Relaxed structures from a DFT study of interstitial F at the 90° Shockley partial in Si (Fd-3m)

They can include metastable forms and reference structures, such as a clean host or a free molecule. Learned potentials proposed many of the starting structures, and made any amorphous part.

The defect in the dipole's cell (FSi576, net moment 1 μB), relaxed in r2SCAN:
577
Lattice="18.8602 -18.9094 0.0129 21.0645 18.9094 -0.0214 0 0 15.3992" pbc="T T T"
Si 19.648 -16.15 0.013
Si 21.834 -15.347 0.017
Si 15.076 -12.999 0.009
Si 21.743 -12.989 0.012
Si 17.297 -12.205 0.013
Si 23.927 -12.158 0.013
Si 10.546 -9.88 0.011
Si 17.263 -9.841 0.011
Si 23.903 -9.815 0.011
Si 19.487 -9.057 0.012
Si 19.512 -6.699 0.015
Si 26.133 -6.692 0.007
Si 8.261 -5.888 0.006
Si 15.067 -5.902 0.006
Si 21.736 -5.91 0.016
Si 28.347 -5.926 0.025
Si 21.827 -3.556 0.021
Si 15.163 -3.535 0.007
Si 3.687 -2.759 0.014
Si 17.435 -2.762 0.01
Si 24.052 -2.765 0.023
Si 17.722 -0.411 0.018
Si 24.213 -0.41 0.048
Si 1.097 0.397 0.023
Si 19.956 0.397 0.008
Si 26.42 0.383 0.045
Si 20.248 2.746 0.014
Si 26.962 2.701 -0.001
Si 34.027 2.7 0.005
Si 7.341 2.792 0
Si 13.741 2.893 0.018
Si 29.315 3.382 0.019
Si 22.496 3.544 0.016
Si 36.233 3.547 -0.003
Si 15.95 3.602 0.01
Si 29.354 5.793 0.006
Si 16.016 5.936 0.009
Si 22.613 5.902 0.009
Si 31.602 6.624 -0.01
Si 18.226 6.709 0.005
Si 24.858 6.678 0.011
Si 24.893 9.044 0.002
Si 11.646 9.068 -0.012
Si 18.251 9.055 0.002
Si 13.856 9.821 0.02
Si 20.459 9.848 -0.003
Si 27.13 9.821 0.008
Si 13.84 12.152 0.047
Si 20.428 12.203 -0.01
Si 27.106 12.198 -0.004
Si 22.636 12.994 -0.01
Si 22.544 15.352 -0.014
Si 18.123 16.131 -0.016
Si 28.398 -3.581 0.051
Si 30.615 -2.861 0.125
Si 3.359 -0.398 0.076
Si 7.631 0.428 0.069
Si 13.343 0.611 0.266
Si 31.147 -0.617 0.597
Si 11.13 0.617 1.257
Si 33.34 -0.61 1.637
Si 11.718 -3.429 1.805
Si 10.576 2.869 1.761
Si 16.334 -16.147 1.934
Si 18.533 -15.345 1.939
Si 18.428 -12.989 1.935
Si 25.027 -12.957 1.923
Si 13.897 -12.263 1.931
Si 20.635 -12.198 1.936
Si 13.892 -9.87 1.926
Si 20.6 -9.842 1.934
Si 27.19 -9.816 1.909
Si 16.131 -9.069 1.938
Si 29.408 -9.093 1.925
Si 9.431 -9.05 1.937
Si 22.807 -9.042 1.937
Si 29.406 -6.774 1.933
Si 16.162 -6.693 1.943
Si 22.832 -6.693 1.938
Si 9.436 -6.644 1.926
Si 18.407 -5.914 1.943
Si 25.047 -5.91 1.932
Si 11.687 -5.829 1.867
Si 25.127 -3.559 1.941
Si 4.839 -3.537 1.943
Si 33.759 -2.897 1.914
Si 20.75 -2.757 1.948
Si 14.054 -2.705 1.911
Si 27.55 -0.428 1.911
Si 37.744 0.405 1.91
Si 16.961 2.75 1.94
Si 23.588 2.748 1.943
Si 4.08 2.76 1.931
Si 32.731 3.374 1.916
Si 19.185 3.545 1.942
Si 25.885 3.511 1.945
Si 6.23 3.609 1.904
Si 12.71 3.73 1.923
Si 32.719 5.79 1.912
Si 19.295 5.9 1.932
Si 25.976 5.88 1.935
Si 12.735 6.038 1.93
Si 28.249 6.614 1.948
Si 14.951 6.734 1.934
Si 21.519 6.697 1.933
Si 8.344 6.77 1.863
Si 28.268 9.017 1.929
Si 14.959 9.061 1.94
Si 21.557 9.057 1.926
Si 17.158 9.845 1.926
Si 23.782 9.845 1.925
Si 17.127 12.187 1.92
Si 23.76 12.209 1.919
Si 19.319 12.985 1.917
Si 25.983 13.005 1.921
Si 19.226 15.335 1.907
Si 21.41 16.141 1.91
Si 21.107 18.501 1.922
Si 31.602 -6.016 2.006
Si 18.504 -3.551 1.95
Si 27.341 -2.785 1.965
Si 7.062 -2.708 1.953
Si 14.521 -0.376 2.013
Si 20.955 -0.4 1.967
Si 4.487 0.414 1.997
Si 16.737 0.397 1.969
Si 23.184 0.41 1.965
Si 30.374 2.631 2.009
Si 31.586 -3.692 2.06
Si 6.798 -0.34 2.105
Si 29.78 0.325 2.245
Si 11.23 -0.343 3.463
Si 34.279 0.333 3.642
Si 9.468 3.685 3.696
Si 26.091 -9.068 3.842
Si 12.776 -9.038 3.843
Si 12.791 -6.638 3.823
Si 10.659 -2.652 3.753
Si 36.587 -0.418 3.764
Si 1.118 0.405 3.844
Si 26.499 0.367 3.823
Si 33.992 2.696 3.811
Si 13.681 2.782 3.83
Si 36.215 3.528 3.826
Si 9.451 6.01 3.765
Si 31.608 6.626 3.846
Si 18.241 9.036 3.848
Si 24.909 9.064 3.848
Si 27.152 9.854 3.847
Si 20.421 12.192 3.843
Si 27.15 12.247 3.84
Si 22.627 12.983 3.842
Si 22.529 15.34 3.835
Si 18.12 16.143 3.826
Si 19.654 -16.147 3.864
Si 21.838 -15.342 3.868
Si 15.068 -13.015 3.851
Si 21.738 -12.992 3.861
Si 17.291 -12.216 3.857
Si 23.929 -12.193 3.858
Si 10.548 -9.879 3.857
Si 17.264 -9.852 3.858
Si 23.892 -9.85 3.858
Si 19.489 -9.063 3.859
Si 19.52 -6.703 3.861
Si 26.093 -6.741 3.855
Si 28.308 -6.04 3.853
Si 15.051 -5.875 3.866
Si 21.744 -5.906 3.862
Si 8.325 -5.808 3.86
Si 28.328 -3.733 3.863
Si 21.841 -3.552 3.864
Si 34.829 -3.613 3.864
Si 15.12 -3.498 3.875
Si 8.313 -3.393 3.851
Si 3.664 -2.769 3.86
Si 24.066 -2.759 3.864
Si 17.41 -2.748 3.878
Si 3.347 -0.407 3.868
Si 17.684 -0.396 3.946
Si 24.274 -0.404 3.858
Si 13.424 0.424 3.905
Si 19.938 0.401 3.918
Si 20.254 2.749 3.87
Si 26.975 2.697 3.887
Si 7.296 2.893 3.856
Si 15.899 3.547 3.86
Si 22.504 3.55 3.867
Si 29.354 5.813 3.904
Si 15.995 5.897 3.856
Si 22.621 5.911 3.858
Si 18.208 6.686 3.855
Si 24.868 6.692 3.855
Si 11.643 6.774 3.852
Si 11.641 9.093 3.857
Si 13.862 9.81 3.87
Si 20.449 9.836 3.851
Si 13.85 12.132 3.893
Si 16.028 12.954 3.852
Si 30.467 -2.879 3.99
Si 29.318 3.414 3.959
Si 7.707 0.603 4.121
Si 29.898 -0.627 4.464
Si 9.908 0.608 5.125
Si 27.706 -0.613 5.551
Si 10.444 2.853 5.629
Si 11.707 -3.439 5.739
Si 33.446 -0.43 5.671
Si 37.703 0.392 5.693
Si 8.358 6.751 5.715
Si 21.111 18.509 5.735
Si 16.305 -16.158 5.776
Si 18.513 -15.358 5.786
Si 18.417 -12.999 5.786
Si 25.026 -12.943 5.797
Si 13.944 -12.211 5.777
Si 20.625 -12.208 5.787
Si 20.59 -9.852 5.787
Si 13.917 -9.835 5.767
Si 27.197 -9.826 5.762
Si 9.431 -9.053 5.784
Si 16.152 -9.051 5.78
Si 22.798 -9.059 5.783
Si 29.402 -9.064 5.793
Si 9.435 -6.651 5.782
Si 16.181 -6.684 5.78
Si 22.819 -6.712 5.788
Si 29.401 -6.743 5.799
Si 31.61 -6.011 5.822
Si 18.426 -5.908 5.786
Si 25.03 -5.941 5.782
Si 11.681 -5.837 5.762
Si 4.825 -3.555 5.776
Si 25.092 -3.605 5.789
Si 18.529 -3.55 5.788
Si 27.303 -2.896 5.773
Si 20.778 -2.752 5.793
Si 33.713 -2.796 5.763
Si 7.032 -2.711 5.768
Si 14.012 -2.698 5.823
Si 21.052 -0.402 5.81
Si 4.328 0.408 5.818
Si 23.293 0.404 5.805
Si 16.945 2.747 5.793
Si 4.084 2.772 5.78
Si 23.593 2.753 5.792
Si 19.178 3.541 5.79
Si 25.869 3.527 5.791
Si 32.864 3.501 5.77
Si 6.239 3.631 5.8
Si 12.655 3.586 5.757
Si 12.701 5.932 5.764
Si 19.292 5.899 5.783
Si 25.97 5.893 5.784
Si 32.788 5.875 5.765
Si 14.918 6.684 5.779
Si 21.519 6.691 5.783
Si 28.228 6.663 5.798
Si 14.945 9.019 5.785
Si 28.259 9.047 5.78
Si 21.556 9.05 5.775
Si 17.148 9.814 5.772
Si 23.781 9.836 5.774
Si 17.129 12.156 5.762
Si 23.755 12.199 5.766
Si 19.313 12.986 5.763
Si 25.977 12.989 5.765
Si 19.227 15.343 5.753
Si 21.414 16.146 5.759
Si 31.588 -3.688 5.858
Si 6.533 -0.376 5.881
Si 16.564 0.406 5.866
Si 30.637 2.675 5.858
Si 14.247 -0.336 5.956
Si 31.256 0.366 6.066
Si 9.814 -0.374 7.309
Si 10.408 -2.683 7.596
Si 26.784 0.333 7.58
Si 34.517 0.359 7.587
Si 9.464 3.678 7.588
Si 9.441 6.001 7.643
Si 19.646 -16.15 7.712
Si 21.833 -15.347 7.716
Si 15.076 -13 7.707
Si 21.742 -12.99 7.712
Si 17.297 -12.204 7.713
Si 23.926 -12.159 7.713
Si 10.552 -9.868 7.71
Si 17.266 -9.838 7.711
Si 23.902 -9.817 7.71
Si 12.788 -9.056 7.694
Si 19.492 -9.052 7.713
Si 26.109 -9.035 7.688
Si 12.815 -6.67 7.673
Si 19.523 -6.692 7.716
Si 26.131 -6.695 7.705
Si 8.262 -5.887 7.706
Si 15.071 -5.899 7.706
Si 21.751 -5.9 7.715
Si 28.345 -5.934 7.723
Si 28.394 -3.591 7.727
Si 34.823 -3.632 7.664
Si 8.187 -3.513 7.696
Si 15.166 -3.533 7.708
Si 21.856 -3.541 7.72
Si 3.687 -2.759 7.714
Si 17.44 -2.758 7.713
Si 24.092 -2.749 7.714
Si 17.732 -0.409 7.723
Si 24.455 -0.407 7.668
Si 36.731 -0.413 7.651
Si 1.095 0.397 7.719
Si 19.972 0.397 7.714
Si 20.256 2.746 7.715
Si 27.026 2.695 7.674
Si 34.023 2.697 7.696
Si 7.341 2.791 7.701
Si 13.738 2.895 7.72
Si 29.335 3.438 7.717
Si 22.507 3.543 7.718
Si 36.231 3.544 7.693
Si 15.946 3.605 7.712
Si 29.364 5.832 7.705
Si 16.014 5.939 7.71
Si 22.617 5.902 7.71
Si 31.614 6.64 7.689
Si 11.644 6.746 7.685
Si 18.223 6.712 7.706
Si 24.862 6.677 7.711
Si 24.894 9.044 7.703
Si 11.643 9.07 7.694
Si 18.25 9.057 7.702
Si 13.86 9.8 7.706
Si 27.131 9.823 7.709
Si 20.457 9.85 7.698
Si 13.847 12.124 7.719
Si 20.427 12.205 7.69
Si 27.106 12.2 7.697
Si 16.03 12.94 7.676
Si 22.636 12.995 7.691
Si 22.544 15.353 7.686
Si 18.118 16.133 7.674
Si 30.612 -2.875 7.817
Si 3.358 -0.399 7.774
Si 7.632 0.428 7.769
Si 13.336 0.613 7.968
Si 31.154 -0.616 8.22
Si 11.127 0.618 8.959
Si 33.318 -0.613 9.347
Si 11.718 -3.428 9.505
Si 10.574 2.87 9.462
Si 16.332 -16.148 9.631
Si 18.531 -15.344 9.638
Si 18.429 -12.988 9.635
Si 25.026 -12.957 9.624
Si 13.904 -12.257 9.631
Si 20.636 -12.195 9.635
Si 13.897 -9.865 9.626
Si 20.604 -9.839 9.634
Si 27.188 -9.815 9.611
Si 16.136 -9.064 9.638
Si 29.401 -9.085 9.633
Si 9.434 -9.047 9.638
Si 22.812 -9.037 9.637
Si 29.399 -6.763 9.642
Si 16.169 -6.688 9.642
Si 22.843 -6.686 9.639
Si 9.437 -6.642 9.627
Si 18.416 -5.908 9.641
Si 25.06 -5.9 9.633
Si 11.687 -5.828 9.567
Si 4.838 -3.537 9.644
Si 18.519 -3.544 9.647
Si 25.153 -3.548 9.64
Si 33.763 -2.9 9.605
Si 20.772 -2.751 9.642
Si 14.053 -2.704 9.61
Si 21.045 -0.4 9.633
Si 27.646 -0.427 9.628
Si 23.322 0.39 9.595
Si 37.731 0.403 9.595
Si 23.621 2.74 9.631
Si 4.079 2.761 9.631
Si 16.961 2.753 9.64
Si 32.749 3.388 9.613
Si 19.186 3.547 9.638
Si 25.916 3.492 9.624
Si 6.229 3.61 9.604
Si 12.707 3.731 9.624
Si 32.728 5.801 9.611
Si 19.295 5.901 9.631
Si 25.99 5.867 9.624
Si 12.734 6.039 9.632
Si 14.95 6.736 9.635
Si 21.519 6.698 9.631
Si 8.343 6.771 9.564
Si 28.27 9.022 9.632
Si 14.958 9.062 9.639
Si 21.557 9.057 9.625
Si 17.156 9.847 9.625
Si 23.782 9.845 9.624
Si 17.124 12.189 9.617
Si 23.759 12.21 9.619
Si 19.316 12.988 9.615
Si 25.983 13.005 9.622
Si 19.221 15.338 9.603
Si 21.406 16.143 9.607
Si 21.098 18.502 9.614
Si 31.617 -6.076 9.675
Si 31.622 -3.774 9.705
Si 27.374 -2.775 9.655
Si 7.061 -2.708 9.654
Si 14.519 -0.375 9.71
Si 4.485 0.414 9.696
Si 16.734 0.4 9.665
Si 30.4 2.667 9.69
Si 28.255 6.622 9.651
Si 6.797 -0.34 9.805
Si 29.862 0.359 9.861
Si 11.229 -0.344 11.163
Si 34.288 0.332 11.344
Si 9.467 3.687 11.397
Si 12.778 -9.036 11.543
Si 26.103 -9.045 11.544
Si 12.792 -6.637 11.522
Si 10.658 -2.652 11.453
Si 36.596 -0.413 11.465
Si 1.112 0.406 11.538
Si 26.544 0.386 11.523
Si 33.993 2.695 11.513
Si 13.681 2.782 11.529
Si 36.216 3.526 11.526
Si 9.451 6.011 11.466
Si 31.614 6.627 11.547
Si 24.873 6.682 11.545
Si 18.239 9.038 11.547
Si 24.911 9.058 11.544
Si 20.447 9.838 11.549
Si 27.153 9.853 11.55
Si 20.418 12.193 11.542
Si 27.149 12.246 11.542
Si 22.625 12.984 11.541
Si 22.525 15.341 11.534
Si 18.121 16.147 11.524
Si 19.654 -16.144 11.563
Si 21.839 -15.338 11.567
Si 15.069 -13.016 11.552
Si 21.742 -12.986 11.561
Si 17.292 -12.216 11.558
Si 23.934 -12.183 11.558
Si 10.55 -9.878 11.558
Si 17.266 -9.85 11.557
Si 23.903 -9.836 11.559
Si 19.491 -9.06 11.559
Si 19.524 -6.7 11.56
Si 26.117 -6.71 11.56
Si 28.33 -5.968 11.567
Si 15.053 -5.874 11.564
Si 21.749 -5.902 11.562
Si 8.324 -5.809 11.56
Si 28.374 -3.637 11.577
Si 34.83 -3.612 11.561
Si 15.123 -3.497 11.571
Si 21.853 -3.547 11.563
Si 8.312 -3.393 11.551
Si 30.584 -2.936 11.631
Si 3.661 -2.768 11.559
Si 24.084 -2.755 11.563
Si 17.415 -2.746 11.57
Si 3.342 -0.407 11.565
Si 17.704 -0.396 11.624
Si 24.309 -0.403 11.557
Si 13.424 0.424 11.603
Si 19.97 0.397 11.576
Si 20.262 2.747 11.559
Si 26.992 2.715 11.59
Si 7.295 2.894 11.556
Si 22.513 3.541 11.55
Si 15.898 3.551 11.56
Si 29.363 5.81 11.604
Si 15.993 5.903 11.559
Si 22.625 5.904 11.55
Si 18.207 6.688 11.554
Si 11.643 6.777 11.553
Si 11.641 9.097 11.559
Si 13.863 9.811 11.573
Si 13.853 12.131 11.595
Si 16.029 12.955 11.55
Si 30.78 -0.648 11.739
Si 29.338 3.409 11.657
Si 7.707 0.604 11.821
Si 9.907 0.608 12.825
Si 10.445 2.852 13.328
Si 11.708 -3.44 13.438
Si 33.514 -0.421 13.405
Si 37.713 0.394 13.396
Si 8.359 6.755 13.415
Si 21.116 18.511 13.437
Si 16.307 -16.158 13.478
Si 18.514 -15.357 13.487
Si 18.418 -12.998 13.486
Si 25.027 -12.94 13.496
Si 13.943 -12.213 13.477
Si 20.627 -12.206 13.487
Si 13.916 -9.837 13.466
Si 20.592 -9.85 13.487
Si 27.2 -9.82 13.461
Si 9.43 -9.056 13.484
Si 16.151 -9.052 13.48
Si 22.801 -9.053 13.483
Si 29.403 -9.053 13.491
Si 9.434 -6.653 13.482
Si 16.179 -6.685 13.478
Si 22.821 -6.706 13.489
Si 29.408 -6.728 13.5
Si 31.619 -6.007 13.532
Si 18.423 -5.909 13.483
Si 25.032 -5.928 13.486
Si 11.68 -5.838 13.461
Si 4.823 -3.555 13.475
Si 18.525 -3.551 13.483
Si 25.099 -3.589 13.498
Si 27.316 -2.856 13.507
Si 20.773 -2.754 13.486
Si 33.738 -2.792 13.472
Si 7.031 -2.711 13.467
Si 14.014 -2.699 13.52
Si 27.315 -0.526 13.519
Si 21.029 -0.402 13.492
Si 4.325 0.408 13.516
Si 16.576 0.404 13.55
Si 23.256 0.409 13.483
Si 16.948 2.746 13.487
Si 4.083 2.773 13.48
Si 23.582 2.755 13.488
Si 19.182 3.538 13.481
Si 25.856 3.53 13.488
Si 32.864 3.495 13.474
Si 6.238 3.633 13.499
Si 12.657 3.585 13.456
Si 12.703 5.93 13.462
Si 19.293 5.897 13.478
Si 25.967 5.894 13.482
Si 32.789 5.87 13.468
Si 14.917 6.692 13.484
Si 21.521 6.688 13.476
Si 28.229 6.65 13.499
Si 14.942 9.03 13.495
Si 21.556 9.048 13.472
Si 28.26 9.038 13.481
Si 17.148 9.815 13.473
Si 23.782 9.832 13.47
Si 17.127 12.157 13.463
Si 23.754 12.197 13.463
Si 19.312 12.987 13.464
Si 25.976 12.989 13.465
Si 19.224 15.344 13.454
Si 21.412 16.147 13.459
Si 31.615 -3.687 13.572
Si 6.531 -0.376 13.579
Si 14.255 -0.337 13.649
Si 30.649 2.647 13.554
F 28.821 0.051 13.795
Si 31.318 0.346 13.784
Si 9.814 -0.375 15.008
Si 10.409 -2.684 15.295
Si 34.565 0.374 15.314
Si 9.465 3.679 15.287
Si 9.443 6.002 15.341
Si 12.782 -9.063 15.393
Si 26.11 -9.032 15.387
Si 12.812 -6.675 15.373
Si 34.827 -3.635 15.375
Si 8.187 -3.514 15.395
Si 36.763 -0.413 15.365
Si 11.647 6.745 15.381
Si 16.032 12.939 15.381
